Relaxed point defects in CaGa2O4 (P21/c)

Each is one defect in a periodic cell, named by the atoms that it adds and removes. Nearby atoms may have rearranged, and its site needn't be the most stable one. Unless it was free, the lattice is the bulk crystal's, which may come from another functional.

Ni in place of one Ga atom (Ca16Ga31NiO64, charge -1, atomic moments summing to 1.9 μB), loosely relaxed in r2SCAN:
112
Lattice="7.9661 -8.8084 -0.0104 -7.9661 -8.8084 0.0104 -7.0842 0 -10.5406" pbc="T T T"
O -4.881 -13.962 -10.104
O -11.236 -10.246 -10.098
O -13.43 -8.199 -10.099
O -4.955 -5.182 -10.089
O -3.291 -10.248 -10.005
O -5.482 -8.212 -10.047
O -6.093 -2.264 -9.799
O -6.1 -11.089 -9.732
Ga -9.605 -9.663 -9.446
Ga -1.655 -9.652 -9.385
Ga -12.842 -9.789 -9.319
Ga -4.905 -9.792 -9.251
Ga -9.061 -12.702 -9.18
Ca -7.231 -6.954 -9.156
Ga -9.101 -3.887 -9.157
Ca -7.207 -15.782 -9.128
Ga -5.791 -12.769 -9.057
Ga -5.831 -3.934 -9.08
Ca -11.506 -6.75 -9.009
Ca -3.559 -6.739 -8.991
O -7.462 -13.483 -8.664
O -7.488 -4.643 -8.657
O -9.511 -8.057 -8.496
O -1.512 -8.038 -8.468
O -2.279 -13.811 -8.255
O -1.205 -11.054 -8.27
O -9.158 -11.049 -8.306
O -2.287 -4.959 -8.268
O -12.311 -9.369 -7.594
O -5.433 -15.45 -7.526
O -4.371 -9.363 -7.526
O -5.494 -6.633 -7.535
O -5.148 -3.62 -7.358
O -5.137 -12.452 -7.338
O -7.161 -9.02 -7.234
O 0.845 -9.022 -7.185
Ga -8.828 -8.348 -6.779
Ca -3.098 -2.334 -6.828
Ca -7.362 -11.358 -6.708
Ca 0.542 -11.323 -6.663
Ca -3.156 -11.145 -6.692
Ga -0.825 -8.331 -6.749
Ga 2.466 -8.288 -6.65
Ga -5.573 -8.276 -6.639
Ga -1.764 -14.169 -6.509
Ga -1.759 -5.36 -6.535
Ga -5.059 -14.042 -6.357
Ga -5.028 -5.227 -6.429
O -8.55 -6.688 -6.042
O -0.57 -6.661 -6.047
O -3.388 -5.842 -5.824
O -1.193 -3.761 -5.772
O -3.381 -14.526 -5.731
O -1.184 -12.573 -5.745
O -1.675 -9.573 -5.713
O -9.712 -9.536 -5.702
O -5.958 -13.886 -4.78
O 2.649 -8.074 -4.844
O -5.474 -7.976 -4.831
O -5.912 -5.012 -4.814
O -6.524 -10.874 -4.721
O -3.691 -2.952 -4.723
O 1.477 -10.93 -4.566
O -3.657 -11.612 -4.519
Ga -2.047 -12.39 -4.097
Ga -2.042 -3.552 -4.136
Ni -5.387 -12.215 -3.953
Ga -5.325 -3.431 -4.03
Ga -1.528 -9.368 -3.894
Ga -9.557 -9.297 -3.889
Ga -6.288 -9.318 -3.85
Ca -7.617 -6.333 -3.935
Ca 0.312 -6.267 -3.913
Ga 1.727 -9.272 -3.808
Ca -3.977 -6.461 -3.706
Ca -4.045 -15.11 -3.616
O 0.065 -8.549 -3.45
O -7.936 -8.587 -3.353
O -1.804 -14.009 -3.207
O -1.884 -5.156 -3.202
O -1.484 -10.993 -2.986
O -2.707 -8.255 -3.005
O 5.215 -8.21 -2.979
O -1.612 -2.147 -3.014
O -4.587 -12.971 -2.293
O -5.939 -6.585 -2.265
O -4.754 -3.894 -2.32
O 1.934 -6.642 -2.233
O -5.608 -9.624 -2.115
O 2.356 -9.625 -2.072
O 0.445 -12.942 -1.79
O 0.442 -4.11 -1.813
Ca -3.564 -11.002 -1.688
Ca 4.421 -10.886 -1.563
Ga -1.214 -13.69 -1.465
Ga -1.225 -4.851 -1.469
Ga 2.036 -13.758 -1.375
Ga 2.035 -4.971 -1.379
Ca 0.111 -1.824 -1.387
Ca 0.137 -10.684 -1.33
Ga -2.19 -7.835 -1.269
Ga -5.459 -8.016 -1.185
Ga 5.745 -7.824 -1.245
Ga 2.47 -8.016 -1.136
O -1.033 -15.346 -0.687
O -1.024 -6.52 -0.737
O 4.102 -7.36 -0.559
O -3.835 -7.34 -0.608
O -1.578 -9.393 -0.469
O 6.311 -9.424 -0.466
O -2.093 -12.436 -0.445
O -2.149 -3.644 -0.432

Ni in place of one Ga atom (Ca16Ga31NiO64, charge +1, atomic moments summing to 1.9 μB), loosely relaxed in r2SCAN:
112
Lattice="7.9661 -8.8084 -0.0104 -7.9661 -8.8084 0.0104 -7.0842 0 -10.5406" pbc="T T T"
O -4.937 -13.978 -10.094
O -13.421 -8.192 -10.081
O -5.456 -8.177 -10.085
O -4.886 -5.109 -10.142
O -11.233 -10.245 -10.037
O -3.266 -10.205 -10.047
O -6.086 -11.063 -9.782
O -6.1 -2.257 -9.784
Ga -1.625 -9.657 -9.396
Ga -9.594 -9.649 -9.414
Ga -12.852 -9.783 -9.295
Ga -4.884 -9.771 -9.302
Ca -7.194 -15.747 -9.158
Ga -9.105 -12.703 -9.176
Ca -7.226 -6.955 -9.168
Ga -5.818 -12.734 -9.08
Ga -9.103 -3.905 -9.145
Ga -5.824 -3.93 -9.085
Ca -11.509 -6.759 -9.02
Ca -3.534 -6.729 -9.033
O -7.482 -13.447 -8.665
O -7.48 -4.666 -8.683
O -9.443 -8.04 -8.485
O -1.487 -8.034 -8.489
O -9.15 -11.053 -8.299
O -1.211 -11.064 -8.269
O -2.311 -13.801 -8.225
O -2.299 -4.968 -8.243
O -4.349 -9.368 -7.574
O -12.305 -9.345 -7.574
O -5.448 -15.44 -7.493
O -5.481 -6.64 -7.547
O -5.164 -3.628 -7.356
O -5.179 -12.411 -7.333
O 0.834 -9.053 -7.148
O -7.138 -9.049 -7.092
Ca -3.123 -11.126 -6.773
Ga -0.833 -8.332 -6.759
Ca -3.117 -2.348 -6.827
Ca -7.421 -11.363 -6.728
Ca 0.557 -11.343 -6.664
Ga -8.816 -8.344 -6.745
Ga -5.514 -8.279 -6.653
Ga 2.444 -8.3 -6.646
Ga -1.822 -14.155 -6.48
Ga -1.762 -5.374 -6.516
Ga -5.09 -14.011 -6.404
Ga -5.031 -5.235 -6.425
O -8.657 -6.685 -5.962
O -0.566 -6.673 -6.02
O -3.393 -5.818 -5.793
O -1.274 -12.528 -5.737
O -9.695 -9.583 -5.719
O -1.723 -9.555 -5.716
O -1.173 -3.782 -5.747
O -3.456 -14.351 -5.632
O -6.036 -13.719 -4.777
O -5.321 -8.059 -4.842
O 2.604 -8.02 -4.84
O -5.951 -5.028 -4.822
O -6.331 -10.992 -4.656
O -3.704 -2.948 -4.702
O 1.46 -10.937 -4.558
O -3.717 -11.513 -4.414
Ga -2.026 -12.397 -4.063
Ga -2.065 -3.585 -4.133
Ni -5.275 -12.262 -4.035
Ga -5.343 -3.451 -4.032
Ga -9.507 -9.372 -3.911
Ga -1.545 -9.334 -3.908
Ca -7.647 -6.351 -3.888
Ca 0.237 -6.301 -3.868
Ga -6.159 -9.318 -3.823
Ga 1.72 -9.276 -3.822
Ca -3.976 -6.454 -3.686
Ca -3.964 -15.29 -3.618
O -7.85 -8.677 -3.464
O 0.058 -8.573 -3.402
O -1.886 -14.003 -3.176
O -1.903 -5.184 -3.189
O -1.537 -10.976 -3.002
O -2.723 -8.265 -2.984
O 5.313 -8.246 -3
O -1.575 -2.194 -3.012
O -4.7 -12.881 -2.455
O -5.954 -6.602 -2.258
O 1.977 -6.612 -2.289
O -4.786 -3.91 -2.316
O -5.571 -9.643 -2.083
O 2.392 -9.6 -2.101
O 0.405 -12.939 -1.81
O 0.412 -4.114 -1.841
Ca -3.512 -10.894 -1.605
Ca 4.425 -10.912 -1.585
Ga -1.256 -4.86 -1.458
Ga 1.998 -13.762 -1.371
Ga -1.234 -13.701 -1.44
Ca 0.168 -10.648 -1.384
Ga 1.968 -4.982 -1.406
Ca 0.114 -1.836 -1.36
Ga -2.184 -7.841 -1.257
Ga -5.456 -8.009 -1.163
Ga 2.501 -7.998 -1.168
Ga 5.781 -7.847 -1.248
O -0.987 -6.54 -0.763
O -0.975 -15.373 -0.735
O 4.132 -7.285 -0.652
O -3.825 -7.345 -0.592
O -1.62 -9.441 -0.488
O 6.337 -9.437 -0.474
O -2.213 -12.509 -0.447
O -2.169 -3.663 -0.416

Ni in place of one Ga atom (Ca16Ga31NiO64, charge +3, atomic moments summing to 1.8 μB), loosely relaxed in r2SCAN:
112
Lattice="7.9661 -8.8084 -0.0104 -7.9661 -8.8084 0.0104 -7.0842 0 -10.5406" pbc="T T T"
O -3.335 -9.571 -10.412
O -5.39 -8.094 -10.225
O -4.918 -14.007 -10.073
O -11.157 -9.888 -10.142
O -13.532 -8.169 -10.088
O -5.103 -5.28 -10.013
O -5.895 -11.122 -9.889
O -5.87 -2.314 -9.906
Ga -1.63 -9.523 -9.46
Ga -9.443 -9.57 -9.376
Ga -12.87 -9.706 -9.311
Ga -4.902 -9.737 -9.341
Ga -9.082 -12.661 -9.195
Ga -9.15 -3.849 -9.201
Ca -7.224 -15.663 -9.114
Ca -7.277 -6.729 -9.14
Ga -5.756 -12.753 -9.023
Ga -5.801 -3.898 -9.013
Ca -11.519 -6.806 -8.89
Ca -3.545 -6.726 -8.904
O -7.462 -13.353 -8.638
O -7.515 -4.438 -8.552
O -1.468 -7.969 -8.486
O -1.515 -10.999 -8.404
O -9.378 -7.981 -8.439
O -2.259 -13.839 -8.309
O -9.237 -11.03 -8.296
O -2.268 -4.972 -8.316
O -4.3 -9.291 -7.681
O -12.293 -9.307 -7.612
O -5.518 -15.448 -7.504
O -5.547 -6.643 -7.537
O -5.145 -12.434 -7.283
O -5.124 -3.602 -7.303
O -7.104 -9.118 -7.167
O 0.819 -9.107 -7.16
Ga -0.821 -8.323 -6.754
Ca -3.185 -11.103 -6.688
Ga -8.727 -8.306 -6.718
Ga -5.53 -8.299 -6.671
Ga 2.413 -8.304 -6.662
Ca -3.12 -2.269 -6.748
Ga -1.749 -14.189 -6.556
Ca -7.454 -11.381 -6.632
Ca 0.483 -11.355 -6.597
Ga -1.766 -5.379 -6.576
Ga -5.03 -14.067 -6.375
Ga -5.043 -5.236 -6.42
O -0.554 -6.652 -6.047
O -8.48 -6.632 -6.004
O -3.398 -5.917 -5.922
O -3.371 -14.674 -5.835
O -1.288 -12.558 -5.773
O -1.251 -3.785 -5.777
O -1.704 -9.553 -5.718
O -9.632 -9.539 -5.7
O -5.344 -8.156 -4.864
O 2.61 -8.076 -4.856
O -5.854 -5.015 -4.77
O -5.863 -13.922 -4.716
O -3.707 -2.846 -4.601
O -3.759 -11.7 -4.531
O -6.595 -11.028 -4.478
O 1.398 -10.919 -4.439
Ga -2.101 -12.415 -4.114
Ga -2.073 -3.584 -4.141
Ga -5.344 -3.411 -3.974
Ga -5.395 -12.308 -3.921
Ga -9.48 -9.354 -3.892
Ga -1.555 -9.364 -3.905
Ca -7.619 -6.219 -3.861
Ca 0.254 -6.23 -3.921
Ga -6.302 -9.334 -3.828
Ga 1.651 -9.206 -3.805
Ca -3.96 -6.574 -3.813
Ca -3.941 -15.346 -3.728
O -7.918 -8.5 -3.406
O 0.001 -8.495 -3.403
O -1.957 -14.031 -3.204
O -2.01 -5.206 -3.23
O -1.558 -11.01 -3.022
O -1.492 -2.21 -3.042
O -2.765 -8.351 -2.925
O 5.191 -8.397 -2.908
O -4.842 -12.79 -2.198
O -5.766 -6.575 -2.229
O -4.867 -3.737 -2.207
O -5.673 -9.657 -2.092
O 2.359 -9.542 -2.073
O 2.183 -6.873 -2.076
O 0.409 -4.445 -1.993
O 0.392 -13.079 -1.934
Ca -3.575 -10.903 -1.682
Ca 4.525 -10.857 -1.718
Ga -1.304 -13.669 -1.492
Ga -1.33 -4.901 -1.519
Ca 0.152 -10.795 -1.439
Ca 0.168 -2.033 -1.403
Ga 2.013 -13.744 -1.341
Ga 5.9 -7.86 -1.29
Ga 1.999 -5.117 -1.293
Ga -5.574 -8.056 -1.171
Ga -2.137 -7.947 -1.246
Ni 2.859 -8.172 -1.015
O -1.026 -15.31 -0.708
O 4.231 -7.103 -0.627
O -1.247 -6.491 -0.633
O -2.135 -12.397 -0.465
O 6.421 -9.437 -0.487
O -2.058 -3.565 -0.482
O -1.409 -9.422 -0.411
O -3.85 -7.8 -0.409

Ni in place of one Ga atom (Ca16Ga31NiO64, charge -3), loosely relaxed in r2SCAN:
112
Lattice="7.9661 -8.8084 -0.0104 -7.9661 -8.8084 0.0104 -7.0842 0 -10.5406" pbc="T T T"
O -4.863 -13.981 -10.112
O -3.318 -10.201 -10.083
O -13.415 -8.181 -10.06
O -5.522 -8.209 -10.071
O -5.152 -5.277 -10.029
O -11.22 -10.373 -9.869
O -6.077 -11.12 -9.81
O -6.078 -2.227 -9.832
Ga -9.57 -9.66 -9.411
Ga -1.686 -9.645 -9.42
Ga -12.855 -9.767 -9.258
Ga -4.932 -9.791 -9.295
Ga -8.98 -12.671 -9.187
Ca -7.184 -6.827 -9.186
Ga -9.167 -3.894 -9.15
Ca -7.215 -15.776 -9.139
Ga -5.764 -12.774 -9.068
Ga -5.867 -3.88 -9.075
Ca -3.584 -6.739 -9.024
Ca -11.521 -6.821 -8.877
O -7.419 -13.485 -8.623
O -7.525 -4.532 -8.568
O -9.426 -8.073 -8.453
O -1.541 -8.034 -8.488
O -2.237 -4.969 -8.351
O -2.258 -13.891 -8.253
O -1.324 -11.053 -8.283
O -9.051 -11.043 -8.275
O -4.344 -9.29 -7.597
O -5.542 -15.398 -7.498
O -12.319 -9.266 -7.533
O -5.513 -6.616 -7.534
O -5.048 -12.454 -7.38
O -5.082 -3.6 -7.394
O 0.822 -9.033 -7.261
O -7.09 -9.101 -7.139
Ca -3.066 -2.275 -6.869
Ga -0.832 -8.329 -6.776
Ga -8.741 -8.365 -6.744
Ca -7.289 -11.397 -6.57
Ca 0.317 -11.307 -6.581
Ca -3.216 -11.03 -6.612
Ga -5.539 -8.249 -6.623
Ga 2.383 -8.235 -6.622
Ga -1.742 -5.358 -6.605
Ga -1.771 -14.238 -6.482
Ga -5.011 -5.197 -6.46
Ga -4.944 -14.029 -6.345
O -0.553 -6.656 -6.089
O -8.455 -6.685 -6.043
O -3.37 -14.936 -5.891
O -3.366 -5.876 -5.919
O -1.178 -3.782 -5.808
O -1.42 -12.582 -5.733
O -9.646 -9.553 -5.676
O -1.573 -9.627 -5.744
O 2.29 -7.975 -4.803
O -5.482 -7.909 -4.824
O -5.874 -5.009 -4.83
O -3.668 -3 -4.779
O -5.725 -13.763 -4.712
O 1.475 -10.941 -4.615
O -6.488 -11.077 -4.54
Ni -4.773 -12.062 -4.439
O -3.973 -10.334 -4.368
Ga -2.006 -3.553 -4.164
Ga -2.481 -12.567 -4.093
Ga -5.312 -3.412 -4.056
Ca 0.44 -6.305 -4.009
Ga -5.806 -9.516 -3.873
Ga -1.942 -9.527 -3.906
Ga -9.383 -9.307 -3.868
Ca -7.488 -6.488 -3.924
Ga 1.487 -9.299 -3.782
Ca -3.951 -6.39 -3.765
Ca -4.034 -15.089 -3.562
O -7.727 -8.735 -3.329
O -0.203 -8.748 -3.338
O -1.793 -14.146 -3.242
O -1.831 -5.151 -3.229
O -1.716 -11.173 -3.025
O 5.296 -8.254 -3.006
O -2.806 -8.157 -2.974
O -1.6 -2.172 -3.02
O -4.728 -3.871 -2.349
O 1.868 -6.65 -2.23
O -5.8 -6.58 -2.233
O 2.306 -9.637 -2.122
O -5.522 -9.633 -1.983
O -4.381 -13.149 -1.934
O 0.474 -13.014 -1.898
O 0.452 -4.077 -1.735
Ca -3.644 -11.097 -1.559
Ca 4.444 -10.859 -1.604
Ga -1.217 -13.709 -1.545
Ga -1.21 -4.834 -1.478
Ca 0.239 -1.762 -1.523
Ga 2.072 -13.738 -1.38
Ca -0.024 -10.769 -1.413
Ga -2.177 -7.837 -1.269
Ga 5.746 -7.832 -1.262
Ga 2.031 -4.979 -1.341
Ga 2.423 -8.046 -1.169
Ga -5.387 -8.006 -1.131
O -1.063 -15.336 -0.673
O -1.034 -6.505 -0.731
O 4.074 -7.411 -0.6
O -1.636 -9.434 -0.49
O 6.333 -9.431 -0.476
O -1.881 -12.37 -0.448
O -3.779 -7.464 -0.417
O -2.231 -3.704 -0.43

Ni in place of one Ga atom (Ca16Ga31NiO64, charge -2, atomic moments summing to 1.2 μB), loosely relaxed in r2SCAN:
112
Lattice="7.9661 -8.8084 -0.0104 -7.9661 -8.8084 0.0104 -7.0842 0 -10.5406" pbc="T T T"
O -4.919 -13.97 -10.107
O -5.036 -5.175 -10.102
O -11.217 -10.274 -9.953
O -3.238 -10.241 -10.044
O -13.413 -8.183 -10.044
O -5.361 -8.147 -10.008
O -6.065 -11.08 -9.793
O -6.105 -2.238 -9.776
Ga -1.606 -9.663 -9.415
Ga -9.568 -9.641 -9.371
Ga -12.851 -9.777 -9.264
Ga -4.871 -9.753 -9.322
Ca -7.216 -15.774 -9.164
Ga -9.088 -12.701 -9.159
Ca -7.082 -6.915 -9.242
Ca -3.574 -6.738 -9.178
Ga -9.101 -3.9 -9.161
Ga -5.818 -12.743 -9.071
Ga -5.845 -3.912 -9.07
Ca -11.514 -6.753 -8.965
O -7.479 -13.486 -8.688
O -7.495 -4.637 -8.618
O -1.508 -8.032 -8.513
O -9.447 -8.03 -8.45
O -9.104 -11.054 -8.267
O -1.174 -11.055 -8.284
O -2.321 -4.959 -8.262
O -2.326 -13.758 -8.222
O -5.49 -15.466 -7.52
O -12.326 -9.355 -7.535
O -4.341 -9.433 -7.548
O -5.444 -6.65 -7.518
O -5.165 -12.46 -7.338
O -5.156 -3.614 -7.348
O 0.806 -9.056 -7.192
O -7.108 -9.067 -7.087
Ca -3.113 -11.19 -6.823
Ga -0.863 -8.349 -6.776
Ca -3.097 -2.332 -6.815
Ca 0.552 -11.362 -6.673
Ga -8.761 -8.327 -6.73
Ca -7.382 -11.347 -6.623
Ga -5.477 -8.304 -6.646
Ga 2.403 -8.303 -6.627
Ga -1.782 -14.196 -6.494
Ga -1.776 -5.378 -6.538
Ga -5.038 -14.066 -6.395
Ga -5.028 -5.233 -6.42
O -8.547 -6.67 -5.974
O -0.595 -6.687 -6.046
O -3.406 -14.657 -5.757
O -1.195 -3.777 -5.767
O -1.202 -12.593 -5.736
O -9.656 -9.572 -5.71
O -1.738 -9.572 -5.723
O -3.388 -5.756 -5.747
O -5.974 -13.798 -4.826
O -5.311 -8.062 -4.827
O 2.547 -8.051 -4.823
O -5.937 -5.011 -4.813
O -3.714 -11.764 -4.695
O -3.695 -2.894 -4.684
O 1.455 -10.934 -4.618
O -6.519 -10.94 -4.503
Ga -2.076 -12.393 -4.106
Ga -2.064 -3.582 -4.135
Ga -5.347 -12.259 -3.993
Ga -5.345 -3.417 -4.032
Ga -9.494 -9.35 -3.895
Ga -1.586 -9.341 -3.908
Ca -7.668 -6.26 -3.859
Ca 0.322 -6.315 -3.903
Ga -6.23 -9.272 -3.798
Ga 1.693 -9.299 -3.764
Ca -3.988 -6.432 -3.674
Ca -4.011 -15.318 -3.583
O 0.014 -8.582 -3.413
O -7.894 -8.549 -3.421
O -1.898 -13.998 -3.187
O -1.906 -5.183 -3.199
O -1.614 -10.98 -3.002
O -2.751 -8.255 -2.966
O 5.243 -8.326 -2.967
O -1.553 -2.191 -3.018
O 1.984 -6.574 -2.364
O -4.796 -12.674 -2.273
O -5.937 -6.579 -2.254
O -4.737 -3.944 -2.346
O 2.28 -9.832 -2.103
O -5.599 -9.59 -2.052
O 0.417 -12.936 -1.877
O 0.411 -4.13 -1.831
Ca 4.393 -10.851 -1.635
Ga -1.238 -13.683 -1.458
Ca -3.543 -10.897 -1.537
Ga -1.249 -4.848 -1.475
Ga 2.009 -13.732 -1.379
Ca 0.155 -10.633 -1.373
Ga 2.003 -5.023 -1.396
Ca 0.128 -1.866 -1.381
Ni 2.686 -8.07 -1.288
Ga 5.768 -7.768 -1.255
Ga -2.198 -7.832 -1.242
Ga -5.472 -7.975 -1.137
O -0.877 -15.358 -0.792
O 4.221 -6.933 -0.766
O -1.038 -6.514 -0.73
O -1.628 -9.423 -0.459
O 6.351 -9.374 -0.482
O -3.834 -7.358 -0.539
O -2.144 -12.463 -0.43
O -2.147 -3.626 -0.429

Ni in place of one Ga atom (Ca16Ga31NiO64, atomic moments summing to 2.8 μB), relaxed in r2SCAN:
112
Lattice="7.9661 -8.8084 -0.0104 -7.9661 -8.8084 0.0104 -7.0842 0 -10.5406" pbc="T T T"
O -4.923 -13.968 -10.105
O -13.415 -8.182 -10.067
O -5.461 -8.184 -10.07
O -4.937 -5.158 -10.108
O -11.219 -10.248 -10.014
O -3.262 -10.239 -10.007
O -6.076 -11.076 -9.794
O -6.078 -2.262 -9.808
Ga -9.577 -9.652 -9.405
Ga -1.622 -9.641 -9.399
Ga -12.846 -9.78 -9.296
Ga -4.889 -9.775 -9.291
Ca -7.201 -15.758 -9.153
Ga -9.083 -12.694 -9.168
Ca -7.213 -6.937 -9.173
Ga -9.097 -3.885 -9.164
Ga -5.815 -12.743 -9.074
Ga -5.828 -3.928 -9.079
Ca -11.501 -6.744 -8.998
Ca -3.546 -6.733 -8.996
O -7.475 -13.467 -8.675
O -7.487 -4.654 -8.685
O -9.443 -8.04 -8.476
O -1.491 -8.028 -8.478
O -9.12 -11.047 -8.281
O -1.169 -11.047 -8.286
O -2.298 -13.771 -8.237
O -2.3 -4.944 -8.242
O -12.314 -9.366 -7.566
O -4.349 -9.36 -7.564
O -5.459 -15.449 -7.531
O -5.498 -6.644 -7.534
O -5.156 -12.434 -7.344
O -5.167 -3.627 -7.35
O 0.839 -9.042 -7.161
O -7.129 -9.075 -7.12
Ca -3.108 -11.15 -6.813
Ga -0.826 -8.333 -6.752
Ca -3.101 -2.345 -6.835
Ca 0.56 -11.331 -6.656
Ga -8.792 -8.351 -6.745
Ga 2.451 -8.287 -6.652
Ca -7.389 -11.365 -6.646
Ga -5.528 -8.285 -6.639
Ga -1.756 -14.184 -6.512
Ga -1.764 -5.374 -6.517
Ga -5.02 -14.042 -6.413
Ga -5.035 -5.237 -6.424
O -8.544 -6.687 -6.009
O -0.573 -6.673 -6.018
O -3.383 -14.603 -5.771
O -3.397 -5.857 -5.823
O -1.184 -12.586 -5.742
O -9.688 -9.567 -5.704
O -1.698 -9.574 -5.722
O -1.175 -3.788 -5.74
O -5.927 -13.838 -4.806
O -5.379 -8.047 -4.826
O 2.608 -8.046 -4.842
O -5.922 -5.025 -4.808
O -3.694 -11.727 -4.666
O -3.7 -2.965 -4.728
O -6.504 -10.953 -4.531
O 1.457 -10.935 -4.543
Ga -2.049 -12.396 -4.112
Ga -2.061 -3.571 -4.124
Ni -5.332 -12.26 -4.03
Ga -5.334 -3.439 -4.031
Ga -9.534 -9.33 -3.894
Ga -1.55 -9.343 -3.909
Ca -7.649 -6.301 -3.891
Ca 0.293 -6.272 -3.892
Ga -6.248 -9.292 -3.798
Ga 1.714 -9.271 -3.811
Ca -3.996 -15.24 -3.671
Ca -3.981 -6.469 -3.704
O -7.915 -8.588 -3.388
O 0.049 -8.559 -3.417
O -1.899 -14.002 -3.192
O -1.917 -5.18 -3.197
O -1.574 -10.984 -3.013
O -2.731 -8.272 -2.984
O 5.24 -8.242 -2.985
O -1.605 -2.167 -3.01
O -4.752 -12.742 -2.325
O -5.941 -6.576 -2.259
O 1.998 -6.583 -2.266
O -4.788 -3.867 -2.308
O -5.594 -9.595 -2.067
O 2.367 -9.585 -2.081
O 0.402 -12.95 -1.841
O 0.392 -4.129 -1.836
Ca -3.546 -10.899 -1.593
Ca 4.419 -10.883 -1.568
Ga -1.251 -13.688 -1.461
Ga -1.266 -4.87 -1.463
Ga 2.005 -13.74 -1.376
Ca 0.14 -10.669 -1.384
Ga 1.989 -4.935 -1.382
Ca 0.129 -1.843 -1.395
Ga -2.191 -7.844 -1.258
Ga 5.768 -7.835 -1.252
Ga -5.461 -7.979 -1.152
Ga 2.494 -7.976 -1.153
O -0.999 -6.543 -0.758
O -1.001 -15.353 -0.732
O -3.823 -7.333 -0.581
O 4.131 -7.327 -0.583
O -1.609 -9.43 -0.478
O 6.341 -9.428 -0.478
O -2.165 -12.469 -0.438
O -2.187 -3.665 -0.433

Ni in place of one Ga atom (Ca16Ga31NiO64, charge +2, atomic moments summing to 2.7 μB), loosely relaxed in r2SCAN:
112
Lattice="7.9661 -8.8084 -0.0104 -7.9661 -8.8084 0.0104 -7.0842 0 -10.5406" pbc="T T T"
O -3.362 -9.565 -10.385
O -4.884 -13.985 -10.076
O -11.18 -9.909 -10.109
O -13.513 -8.158 -10.069
O -5.498 -8.098 -10.149
O -5.079 -5.245 -10.026
O -5.913 -11.114 -9.877
O -5.92 -2.288 -9.869
Ga -1.666 -9.522 -9.473
Ga -9.451 -9.579 -9.381
Ga -12.888 -9.702 -9.277
Ga -4.948 -9.692 -9.328
Ga -9.085 -12.684 -9.185
Ca -7.209 -6.776 -9.173
Ga -9.148 -3.852 -9.194
Ca -7.238 -15.689 -9.131
Ga -5.765 -12.748 -9.033
Ca -3.553 -6.732 -8.973
Ga -5.811 -3.899 -9.018
Ca -11.52 -6.793 -8.904
O -7.461 -13.392 -8.674
O -7.517 -4.466 -8.562
O -1.479 -7.968 -8.49
O -1.488 -10.994 -8.404
O -9.378 -7.989 -8.448
O -2.273 -13.824 -8.288
O -9.225 -11.04 -8.303
O -2.273 -4.983 -8.293
O -4.299 -9.321 -7.651
O -12.297 -9.305 -7.583
O -5.505 -15.437 -7.512
O -5.513 -6.634 -7.522
O -5.166 -12.436 -7.287
O -5.128 -3.596 -7.309
O -7.087 -9.101 -7.168
O 0.819 -9.084 -7.197
Ga -0.828 -8.327 -6.765
Ca -3.112 -2.283 -6.752
Ca -3.18 -11.121 -6.713
Ga -8.715 -8.309 -6.729
Ga -5.505 -8.293 -6.664
Ga 2.401 -8.284 -6.658
Ca -7.45 -11.359 -6.618
Ca 0.481 -11.343 -6.617
Ga -1.761 -5.386 -6.556
Ga -1.756 -14.19 -6.54
Ga -5.033 -14.06 -6.367
Ga -5.032 -5.226 -6.413
O -0.565 -6.672 -6.019
O -8.499 -6.644 -5.992
O -3.391 -5.873 -5.869
O -3.377 -14.643 -5.793
O -1.267 -12.564 -5.767
O -1.237 -3.785 -5.776
O -9.588 -9.57 -5.714
O -1.684 -9.575 -5.725
O -5.329 -8.146 -4.852
O 2.57 -8.045 -4.856
O -5.872 -5.016 -4.773
O -5.896 -13.907 -4.729
O -3.757 -11.727 -4.57
O -3.7 -2.861 -4.621
O -6.579 -11.019 -4.48
O 1.416 -10.923 -4.49
Ga -2.102 -12.422 -4.116
Ga -2.068 -3.591 -4.139
Ga -5.341 -3.412 -3.988
Ga -5.39 -12.31 -3.928
Ga -9.458 -9.356 -3.902
Ga -1.552 -9.378 -3.909
Ca 0.289 -6.287 -3.884
Ca -7.631 -6.231 -3.854
Ga -6.276 -9.335 -3.821
Ga 1.682 -9.231 -3.797
Ca -3.968 -6.542 -3.788
Ca -3.96 -15.346 -3.676
O 0.012 -8.557 -3.366
O -7.893 -8.512 -3.41
O -1.928 -14.028 -3.197
O -1.989 -5.21 -3.227
O -1.573 -11.018 -3.017
O 5.231 -8.378 -2.951
O -2.758 -8.332 -2.955
O -1.497 -2.21 -3.043
O -4.837 -12.784 -2.21
O -5.784 -6.569 -2.214
O -4.823 -3.776 -2.239
O -5.661 -9.66 -2.078
O 2.398 -9.572 -2.104
O 2.137 -6.848 -2.12
O 0.407 -4.406 -1.956
O 0.403 -13.021 -1.893
Ca 4.496 -10.82 -1.718
Ca -3.558 -10.922 -1.645
Ga -1.281 -13.67 -1.477
Ca 0.201 -10.72 -1.454
Ga -1.327 -4.895 -1.512
Ca 0.145 -2.019 -1.392
Ga 2.022 -13.721 -1.341
Ga -2.137 -7.953 -1.269
Ga 5.873 -7.833 -1.301
Ga 2.005 -5.13 -1.313
Ga -5.582 -8.055 -1.165
Ni 2.818 -8.161 -1.021
O -0.964 -15.329 -0.748
O 4.223 -7.083 -0.692
O -1.246 -6.503 -0.648
O -2.189 -12.452 -0.45
O -1.476 -9.468 -0.45
O 6.397 -9.422 -0.496
O -2.084 -3.575 -0.476
O -3.849 -7.804 -0.42
